Relaxed structures from a DFT study of interstitial Cu at the As core of the 30° Shockley partial in GaAs (F-43m)

They can include metastable forms and reference structures, such as a clean host or a free molecule. Learned potentials proposed many of the starting structures, and made any amorphous part.

The defect in the dipole's cell (As288CuGa288, charge +1), relaxed in r2SCAN:
577
Lattice="21.4436 -19.6645 0.9696 20.3312 19.6645 -0.8532 0 0 16.0337" pbc="T T T"
As 12.503 9.431 -0.365
Ga 28.724 10.219 -0.287
As 17.201 6.134 -0.185
As 24.154 6.12 -0.153
Ga 19.524 6.942 -0.152
Ga 26.46 6.933 -0.206
As 19.492 9.395 -0.164
As 26.427 9.385 -0.21
Ga 14.842 10.228 -0.235
Ga 21.809 10.205 -0.159
As 14.86 12.684 -0.207
Ga 24.115 13.471 -0.152
As 21.916 2.85 -0.072
Ga 17.276 3.684 -0.12
Ga 24.222 3.668 -0.098
As 21.805 12.659 -0.123
Ga 17.192 13.492 -0.133
As 24.133 15.927 -0.077
Ga 22.029 0.398 0.045
As 17.252 15.946 -0.047
Ga 19.582 16.777 -0.02
Ga 15.221 0.406 0.056
Ga 26.861 -2.857 0.236
As 12.974 -0.463 0.152
Ga 12.991 -2.927 0.292
As 29.294 -6.933 0.401
As 31.643 -3.584 0.394
Ga 10.729 -6.31 0.472
Ga 31.623 -6.063 0.494
As 10.757 -3.896 0.478
As 8.392 -7.01 0.595
Ga 6.096 -2.917 0.716
As 6.13 -0.439 0.849
Ga 34 -2.806 0.86
Ga 3.889 0.423 0.963
As 41.223 -0.424 1.099
Ga 38.932 0.411 1.16
As 4.187 2.869 1.206
As 34.162 -0.365 1.278
Cu 9.075 2.725 1.295
Ga 6.514 3.701 1.265
As 6.633 6.148 1.369
Ga 34.488 3.746 1.505
As 34.526 6.188 1.536
Ga 8.978 6.932 1.562
Ga 11.331 10.26 1.618
As 11.476 2.787 1.732
As 32.19 2.994 1.674
As 13.693 6.157 1.718
Ga 29.909 6.992 1.671
As 29.892 9.432 1.693
As 9.584 -0.616 1.762
Ga 13.813 3.716 1.791
Ga 27.681 3.676 1.849
As 27.623 6.132 1.789
Ga 16.034 6.956 1.805
As 16.006 9.409 1.784
As 22.963 9.387 1.842
Ga 18.333 10.216 1.838
Ga 25.273 10.197 1.803
As 25.263 12.65 1.834
As 18.438 2.856 1.91
As 25.384 2.854 1.909
Ga 20.752 3.671 1.92
As 20.683 6.123 1.861
Ga 22.997 6.934 1.852
As 18.342 12.671 1.874
Ga 20.661 13.485 1.892
As 23.22 -0.421 2.048
As 30.042 -0.409 1.954
Ga 25.521 0.402 2.008
As 20.708 15.941 1.976
Ga 23.022 16.767 1.958
As 16.282 -0.418 2.116
Ga 11.787 0.363 2.106
Ga 18.582 0.407 2.07
As 18.727 -16.789 2.209
Ga 21.035 -15.956 2.176
As 21.044 -3.686 2.191
Ga 16.412 -2.873 2.219
Ga 23.356 -2.871 2.192
As 21.101 -13.502 2.251
Ga 16.496 -12.67 2.312
Ga 23.417 -12.679 2.261
As 16.501 -10.22 2.336
As 23.446 -10.225 2.289
Ga 18.808 -9.405 2.291
Ga 25.768 -9.408 2.331
As 18.788 -6.953 2.275
As 25.766 -6.954 2.305
Ga 21.099 -6.138 2.257
As 14.119 -3.709 2.312
As 28.052 -3.677 2.284
Ga 30.373 -2.82 2.32
Ga 14.157 -6.164 2.354
Ga 28.091 -6.131 2.377
Ga 9.554 -3.018 2.411
Ga 32.169 0.654 2.376
As 30.45 -10.258 2.483
Ga 11.876 -9.445 2.467
As 11.862 -7.001 2.497
As 32.793 -6.931 2.535
Ga 7.234 -6.209 2.615
As 7.249 -3.761 2.669
Ga 35.137 -6.147 2.757
As 35.19 -3.691 2.842
Ga 7.461 0.372 2.752
Ga 37.546 -2.889 2.937
As 2.828 -0.43 2.978
Ga 0.543 0.419 3.036
As 37.789 -0.436 3.146
Ga 35.506 0.366 3.243
As 7.763 2.795 3.319
As 35.615 2.855 3.46
As 10.166 6.072 3.597
Ga 33.378 6.987 3.561
As 12.496 9.411 3.65
Ga 10.225 3.594 3.686
Ga 31.084 3.845 3.689
As 31.05 6.259 3.679
Ga 12.499 6.941 3.707
Ga 28.738 10.218 3.718
As 28.842 2.859 3.841
As 17.194 6.127 3.826
Ga 26.467 6.944 3.799
As 19.493 9.393 3.844
As 26.433 9.396 3.797
Ga 14.832 10.225 3.777
As 14.848 12.685 3.806
As 14.932 2.852 3.85
As 21.92 2.852 3.933
Ga 17.265 3.673 3.895
Ga 24.223 3.669 3.908
As 24.162 6.123 3.853
Ga 19.519 6.939 3.858
Ga 21.811 10.207 3.85
As 21.816 12.664 3.884
Ga 17.181 13.489 3.881
Ga 24.13 13.478 3.857
As 24.176 15.939 3.93
Ga 22.064 0.402 4.042
Ga 28.914 0.379 3.979
As 17.233 15.944 3.974
Ga 19.56 16.773 3.995
As 19.769 -0.419 4.065
As 26.628 -0.422 4.056
Ga 15.066 0.403 4.09
As 22.176 -16.783 4.175
Ga 17.575 -15.964 4.231
Ga 24.497 -15.945 4.19
As 17.579 -3.692 4.22
As 24.531 -3.691 4.219
Ga 19.881 -2.87 4.186
As 12.746 -0.454 4.222
As 17.637 -13.505 4.299
As 24.576 -13.494 4.268
Ga 19.944 -12.682 4.265
Ga 26.901 -12.672 4.328
As 19.963 -10.226 4.292
As 26.948 -10.216 4.349
Ga 22.277 -9.408 4.289
As 15.328 -6.966 4.343
As 22.264 -6.955 4.271
Ga 17.631 -6.144 4.281
Ga 24.584 -6.143 4.294
Ga 12.946 -2.903 4.31
Ga 26.848 -2.865 4.252
As 13.049 -10.242 4.438
Ga 15.348 -9.415 4.352
As 29.298 -6.93 4.407
As 31.66 -3.582 4.398
Ga 29.283 -9.4 4.459
Ga 10.671 -6.149 4.488
Ga 31.629 -6.062 4.5
As 10.637 -3.666 4.502
As 8.384 -6.998 4.604
Ga 6.164 -2.923 4.725
As 6.407 -0.457 4.831
Ga 34.04 -2.844 4.853
Ga 4.085 0.408 4.94
Ga 32.255 0.649 4.86
As 41.15 -0.426 5.129
Ga 38.862 0.415 5.202
As 4.238 2.871 5.203
As 34.379 -0.431 5.274
Ga 6.549 3.736 5.342
As 6.646 6.176 5.367
Ga 34.509 3.751 5.484
As 34.534 6.192 5.544
As 32.228 2.974 5.638
Ga 8.995 6.945 5.563
Ga 11.331 10.265 5.626
As 13.683 6.118 5.736
Ga 29.904 7.001 5.709
As 29.89 9.438 5.714
As 11.406 2.771 5.759
Ga 13.74 3.658 5.824
Ga 27.672 3.681 5.827
As 27.618 6.136 5.798
Ga 16.018 6.941 5.814
As 16.001 9.397 5.79
As 22.962 9.384 5.85
Ga 18.33 10.209 5.845
Ga 25.271 10.192 5.813
As 25.257 12.642 5.849
As 30.243 -0.351 5.948
As 18.443 2.856 5.917
As 25.377 2.854 5.918
Ga 20.756 3.671 5.926
As 20.685 6.122 5.868
Ga 22.998 6.932 5.857
As 18.344 12.664 5.878
Ga 20.664 13.484 5.896
Ga 18.6 0.407 6.043
Ga 25.484 0.401 6.046
As 20.715 15.941 5.974
Ga 23.03 16.776 5.951
As 16.308 -0.422 6.065
As 23.194 -0.423 6.075
As 18.712 -16.787 6.222
Ga 21.024 -15.953 6.189
As 21.04 -3.687 6.205
Ga 16.414 -2.876 6.213
Ga 23.351 -2.873 6.204
As 21.097 -13.499 6.262
Ga 16.501 -12.667 6.319
Ga 23.413 -12.671 6.273
As 16.502 -10.218 6.349
As 23.447 -10.218 6.297
Ga 18.809 -9.404 6.303
Ga 25.771 -9.401 6.342
As 18.787 -6.953 6.289
As 25.774 -6.945 6.313
Ga 21.097 -6.139 6.27
As 14.123 -3.717 6.294
As 28.075 -3.658 6.287
Ga 30.401 -2.783 6.318
Ga 11.631 0.362 6.29
Ga 11.876 -9.448 6.442
As 11.865 -7.006 6.438
Ga 14.163 -6.17 6.35
Ga 28.103 -6.118 6.382
As 30.453 -10.249 6.488
As 32.791 -6.927 6.545
Ga 7.228 -6.224 6.635
Ga 9.523 -3.018 6.627
As 7.226 -3.782 6.717
Ga 35.132 -6.144 6.777
As 35.175 -3.687 6.878
As 2.867 -0.419 6.915
Ga 7.353 0.428 6.948
Ga 37.526 -2.877 6.958
Ga 0.576 0.42 6.991
As 37.705 -0.418 7.202
As 9.516 -0.622 7.26
Ga 35.409 0.444 7.334
As 7.763 2.85 7.296
As 35.598 2.901 7.481
Ga 10.152 3.616 7.647
As 10.159 6.091 7.606
Ga 33.371 6.992 7.567
Ga 31.086 3.726 7.675
As 31.07 6.178 7.677
Ga 12.495 6.943 7.709
As 12.497 9.413 7.655
Ga 28.724 10.217 7.73
As 28.814 2.884 7.839
As 17.201 6.134 7.833
Ga 26.46 6.932 7.811
As 26.428 9.384 7.807
Ga 14.834 10.22 7.783
As 14.857 12.678 7.811
Ga 29 0.44 7.912
As 21.917 2.85 7.944
As 14.958 2.852 7.856
Ga 17.271 3.684 7.9
Ga 24.222 3.668 7.918
As 24.154 6.12 7.864
Ga 19.523 6.943 7.865
As 19.492 9.395 7.853
Ga 21.809 10.205 7.858
As 21.806 12.66 7.894
Ga 17.189 13.489 7.884
Ga 24.115 13.472 7.866
As 24.136 15.928 7.94
As 26.7 -0.41 8.032
As 17.251 15.944 7.97
Ga 19.581 16.776 7.997
As 19.726 -0.417 8.083
Ga 15.221 0.412 8.074
Ga 22.029 0.398 8.062
As 22.187 -16.784 8.172
Ga 17.575 -15.958 8.247
Ga 24.51 -15.95 8.187
As 17.562 -3.687 8.231
As 24.541 -3.683 8.225
Ga 19.867 -2.868 8.196
As 12.976 -0.464 8.174
As 17.636 -13.501 8.311
As 24.582 -13.496 8.268
Ga 19.944 -12.68 8.275
Ga 26.909 -12.678 8.343
As 19.966 -10.225 8.302
Ga 22.28 -9.405 8.299
As 22.27 -6.952 8.279
Ga 17.619 -6.141 8.292
Ga 24.589 -6.136 8.301
Ga 12.99 -2.926 8.312
Ga 26.86 -2.856 8.252
As 13.028 -10.223 8.447
As 26.948 -10.219 8.358
Ga 15.337 -9.415 8.362
As 15.313 -6.963 8.356
As 29.294 -6.931 8.416
As 31.643 -3.583 8.41
Ga 29.282 -9.401 8.465
Ga 10.73 -6.312 8.488
Ga 31.623 -6.062 8.51
As 10.758 -3.901 8.496
As 8.393 -7.013 8.613
Ga 6.098 -2.908 8.735
Ga 34 -2.805 8.877
As 6.136 -0.43 8.873
Ga 3.898 0.441 8.981
As 41.222 -0.425 9.115
Ga 38.932 0.412 9.176
As 4.214 2.885 9.221
As 34.162 -0.365 9.295
Ga 6.569 3.693 9.283
As 6.635 6.15 9.384
Ga 34.488 3.747 9.522
As 34.525 6.189 9.553
Ga 8.978 6.944 9.567
Ga 11.33 10.263 9.631
As 11.434 2.808 9.699
As 32.189 2.994 9.691
As 13.696 6.135 9.735
Ga 29.91 6.992 9.688
As 29.892 9.431 9.711
As 9.584 -0.626 9.785
Ga 13.751 3.681 9.813
As 27.623 6.132 9.806
Ga 16.026 6.951 9.821
As 16.005 9.405 9.8
Ga 25.273 10.197 9.82
As 18.441 2.856 9.926
As 25.384 2.854 9.926
Ga 20.754 3.671 9.936
Ga 27.681 3.676 9.866
As 20.685 6.123 9.877
Ga 22.997 6.934 9.869
As 22.964 9.387 9.858
Ga 18.331 10.215 9.854
As 25.264 12.649 9.851
As 18.341 12.67 9.891
Ga 20.661 13.485 9.909
As 30.042 -0.407 9.971
Ga 25.521 0.401 10.025
As 20.708 15.941 9.993
Ga 23.023 16.77 9.973
As 16.282 -0.417 10.133
As 23.22 -0.421 10.065
Ga 11.765 0.392 10.1
Ga 18.581 0.408 10.088
As 18.727 -16.789 10.225
Ga 21.035 -15.955 10.192
As 21.044 -3.686 10.208
Ga 16.412 -2.871 10.236
Ga 23.356 -2.871 10.209
As 21.102 -13.501 10.268
Ga 16.496 -12.67 10.329
Ga 23.418 -12.679 10.277
As 23.446 -10.224 10.306
Ga 18.808 -9.405 10.308
Ga 25.767 -9.405 10.349
As 18.789 -6.953 10.292
As 25.765 -6.951 10.322
Ga 21.1 -6.138 10.274
As 14.12 -3.708 10.33
As 28.051 -3.674 10.299
Ga 30.373 -2.818 10.336
As 16.501 -10.221 10.353
Ga 14.157 -6.163 10.373
Ga 28.09 -6.127 10.391
Ga 9.556 -3.017 10.427
Ga 32.169 0.654 10.393
As 30.449 -10.248 10.497
Ga 11.876 -9.445 10.484
As 11.863 -7.002 10.514
As 32.794 -6.929 10.55
Ga 7.234 -6.209 10.63
As 7.251 -3.762 10.683
Ga 35.137 -6.146 10.773
Ga 7.493 0.405 10.756
As 35.191 -3.69 10.859
Ga 37.546 -2.889 10.953
As 2.828 -0.428 10.988
Ga 0.543 0.419 11.051
As 37.789 -0.436 11.162
Ga 35.506 0.367 11.26
As 7.801 2.824 11.267
As 35.615 2.855 11.476
Ga 10.17 3.605 11.604
As 10.168 6.085 11.6
Ga 33.378 6.987 11.578
Ga 31.084 3.845 11.706
As 31.05 6.26 11.696
Ga 12.5 6.944 11.708
As 12.498 9.414 11.662
Ga 28.738 10.218 11.735
As 17.198 6.127 11.84
Ga 26.467 6.944 11.816
As 26.433 9.396 11.813
Ga 14.833 10.226 11.792
As 14.848 12.687 11.822
As 14.941 2.854 11.855
As 21.921 2.852 11.95
As 28.842 2.86 11.858
Ga 17.267 3.674 11.908
Ga 24.224 3.669 11.925
As 24.162 6.123 11.87
Ga 19.521 6.94 11.874
As 19.494 9.394 11.86
Ga 21.812 10.208 11.866
As 21.817 12.665 11.9
Ga 17.182 13.49 11.897
Ga 24.13 13.481 11.872
As 24.178 15.941 11.944
Ga 28.914 0.379 11.996
As 17.233 15.945 11.99
Ga 19.56 16.774 12.01
As 19.769 -0.419 12.082
As 26.628 -0.422 12.074
Ga 15.063 0.409 12.106
Ga 22.064 0.402 12.059
As 22.176 -16.783 12.189
Ga 17.575 -15.963 12.247
Ga 24.498 -15.947 12.194
As 17.579 -3.691 12.236
As 24.531 -3.691 12.237
Ga 19.881 -2.87 12.203
As 12.736 -0.437 12.222
As 17.637 -13.505 12.316
As 24.578 -13.494 12.284
Ga 19.945 -12.682 12.281
Ga 26.904 -12.672 12.34
As 19.963 -10.226 12.309
Ga 22.277 -9.408 12.306
As 22.264 -6.955 12.288
Ga 17.631 -6.143 12.298
Ga 24.584 -6.142 12.312
Ga 12.942 -2.89 12.321
Ga 26.849 -2.865 12.269
As 26.947 -10.215 12.365
Ga 15.348 -9.415 12.369
As 15.328 -6.966 12.36
As 29.296 -6.922 12.421
As 31.66 -3.579 12.415
As 13.049 -10.242 12.456
Ga 29.279 -9.389 12.467
Ga 10.672 -6.148 12.505
Ga 31.629 -6.059 12.514
As 10.639 -3.666 12.517
As 8.385 -6.997 12.62
Ga 6.165 -2.916 12.733
As 6.407 -0.448 12.82
Ga 34.041 -2.842 12.87
Ga 4.082 0.408 12.948
Ga 32.256 0.649 12.877
As 41.15 -0.425 13.144
Ga 38.862 0.415 13.218
As 4.231 2.868 13.216
Ga 6.549 3.716 13.204
As 34.38 -0.43 13.291
As 6.645 6.16 13.38
Ga 34.51 3.751 13.501
Ga 8.982 6.97 13.542
As 34.534 6.192 13.561
Ga 11.332 10.271 13.635
As 11.422 2.765 13.68
As 32.228 2.974 13.655
As 13.688 6.123 13.741
Ga 29.904 7.002 13.726
As 29.89 9.439 13.731
Ga 13.752 3.665 13.82
Ga 27.672 3.681 13.844
As 27.618 6.136 13.815
Ga 16.024 6.943 13.827
As 16.003 9.4 13.805
Ga 25.272 10.193 13.829
As 18.445 2.856 13.93
As 25.377 2.854 13.936
Ga 20.757 3.671 13.943
As 20.686 6.123 13.884
Ga 22.999 6.933 13.874
As 22.963 9.385 13.866
Ga 18.332 10.21 13.861
As 25.258 12.644 13.865
As 18.344 12.665 13.895
Ga 20.664 13.484 13.912
As 30.243 -0.351 13.965
As 20.715 15.941 13.99
Ga 23.029 16.774 13.965
As 16.306 -0.422 14.079
As 23.194 -0.423 14.092
Ga 18.599 0.407 14.059
Ga 25.484 0.401 14.064
As 18.712 -16.787 14.238
Ga 21.024 -15.953 14.203
As 21.04 -3.687 14.223
Ga 16.413 -2.876 14.229
Ga 23.351 -2.872 14.221
As 21.097 -13.499 14.278
Ga 16.502 -12.667 14.336
Ga 23.413 -12.672 14.286
As 23.447 -10.218 14.314
Ga 18.809 -9.404 14.32
As 18.787 -6.953 14.306
As 25.774 -6.946 14.331
Ga 21.098 -6.139 14.287
As 14.121 -3.712 14.305
As 28.075 -3.658 14.305
Ga 30.401 -2.783 14.335
Ga 11.627 0.367 14.3
As 16.503 -10.218 14.366
Ga 25.772 -9.402 14.359
Ga 14.162 -6.166 14.365
Ga 28.103 -6.117 14.4
As 30.448 -10.232 14.497
Ga 11.876 -9.447 14.459
As 11.865 -7.004 14.455
As 32.791 -6.923 14.56
Ga 7.228 -6.221 14.649
Ga 9.524 -3.017 14.64
As 7.226 -3.778 14.728
Ga 35.133 -6.141 14.792
As 35.176 -3.685 14.895
As 2.864 -0.422 14.925
Ga 7.336 0.408 14.945
Ga 37.526 -2.876 14.974
Ga 0.574 0.42 15.007
As 37.706 -0.418 15.219
As 9.513 -0.616 15.271
As 7.72 2.844 15.271
Ga 35.41 0.444 15.351
As 35.599 2.901 15.498
Ga 10.2 3.734 15.48
As 10.166 6.165 15.597
Ga 33.371 6.992 15.584
Ga 31.086 3.726 15.692
As 31.07 6.179 15.694
Ga 12.519 6.969 15.71
Ga 29 0.44 15.929
As 14.959 2.848 15.858
As 28.814 2.883 15.856
As 26.7 -0.41 16.05
As 19.726 -0.417 16.099
As 22.185 -16.784 16.188
Ga 24.506 -15.949 16.196
As 17.562 -3.687 16.247
As 24.541 -3.683 16.242
Ga 19.867 -2.868 16.212
Ga 17.576 -15.958 16.264
As 17.636 -13.502 16.327
As 24.581 -13.497 16.285
Ga 19.944 -12.68 16.292
As 19.967 -10.225 16.319
Ga 22.28 -9.406 16.316
As 22.271 -6.953 16.296
Ga 17.619 -6.141 16.308
Ga 24.59 -6.137 16.318
Ga 26.909 -12.687 16.351
As 26.949 -10.226 16.374
Ga 15.336 -9.414 16.378
As 15.313 -6.962 16.371
As 13.028 -10.222 16.464
Ga 29.281 -9.404 16.483
